Relaxed crystal structures

LaCeO2 (R-3m), relaxed in r2SCAN:
{"group": "R-3m", "cell": {"a": 3.599, "c": 17.593}, "sites": [["La", "3a", 0, 0, 0], ["Ce", "3b", 0, 0, 0.5], ["O", "6c", 0, 0, 0.2446]]}

LiThO2 (R-3m), relaxed in r2SCAN:
{"group": "R-3m", "cell": {"a": 3.466, "c": 15.881}, "sites": [["Li", "3a", 0, 0, 0], ["Th", "3b", 0, 0, 0.5], ["O", "6c", 0, 0, 0.2541]]}

LaYO2 (P4mm), relaxed in r2SCAN:
{"group": "P4mm", "cell": {"a": 4.068, "c": 5.739}, "sites": [["La", "1a", 0, 0, 0.278], ["Y", "1b", 0.5, 0.5, 0.8995], ["O", "2c", 0.5, 0, 0.0593]]}

LaYO2 (R-3m), relaxed in PBEsol:
{"group": "R-3m", "cell": {"a": 3.819, "c": 19.316}, "sites": [["La", "3a", 0, 0, 0], ["Y", "3b", 0, 0, 0.5], ["O", "6c", 0, 0, 0.3885]]}

LaAcO2 (R-3m), relaxed in r2SCAN:
{"group": "R-3m", "cell": {"a": 3.709, "c": 18.389}, "sites": [["La", "3a", 0, 0, 0], ["Ac", "3b", 0, 0, 0.5], ["O", "6c", 0, 0, 0.2595]]}

LaYO2 (Pnma), relaxed in PBEsol:
{"group": "Pnma", "cell": {"a": 8.84, "b": 3.964, "c": 9.717}, "sites": [["La", "4c", 0.485, 0.25, 0.6652], ["Y", "4c", 0.348, 0.25, 0.0369], ["O", "4c", 0.0625, 0.25, 0.5962], ["O", "4c", 0.1023, 0.25, 0.0593]]}

LaYO2 (R-3m), relaxed in PBEsol:
{"group": "R-3m", "cell": {"a": 3.599, "c": 20.016}, "sites": [["Y", "3a", 0, 0, 0], ["La", "3b", 0, 0, 0.5], ["O", "6c", 0, 0, 0.3848]]}

LaCeO2 (P-6m2), relaxed in r2SCAN:
{"group": "P-6m2", "cell": {"a": 4.185, "c": 5.205}, "sites": [["La", "1a", 0, 0, 0], ["Ce", "1d", "1/3", "2/3", 0.5], ["O", "1b", 0, 0, 0.5], ["O", "1c", "1/3", "2/3", 0]]}

LaCeO2 (C2/m), relaxed in r2SCAN:
{"group": "I2/m", "cell": {"a": 7.227, "b": 4.199, "c": 10.394, "beta": 90.3}, "sites": [["La", "4i", 0.1664, 0, 0.1239], ["Ce", "4i", 0.1666, 0, 0.6264], ["O", "4i", 0.8268, 0, 0.1287], ["O", "4i", 0.8386, 0, 0.62]]}

LaCeO2 (P-4m2), relaxed in r2SCAN:
{"group": "P-4m2", "cell": {"a": 3.931, "c": 5.584}, "sites": [["La", "1a", 0, 0, 0], ["Ce", "1c", 0.5, 0.5, 0.5], ["O", "2g", 0, 0.5, 0.278]]}

LaYO2 (C2/m), relaxed in r2SCAN:
{"group": "I2/m", "cell": {"a": 7.109, "b": 4.107, "c": 10.107, "beta": 93.98}, "sites": [["La", "4i", 0.1563, 0, 0.1286], ["Y", "4i", 0.1815, 0, 0.622], ["O", "4i", 0.8019, 0, 0.1429], ["O", "4i", 0.8682, 0, 0.6046]]}

LuYO2 (R-3m), relaxed in r2SCAN:
{"group": "R-3m", "cell": {"a": 3.569, "c": 19.061}, "sites": [["Y", "3a", 0, 0, 0], ["Lu", "3b", 0, 0, 0.5], ["O", "6c", 0, 0, 0.3879]]}
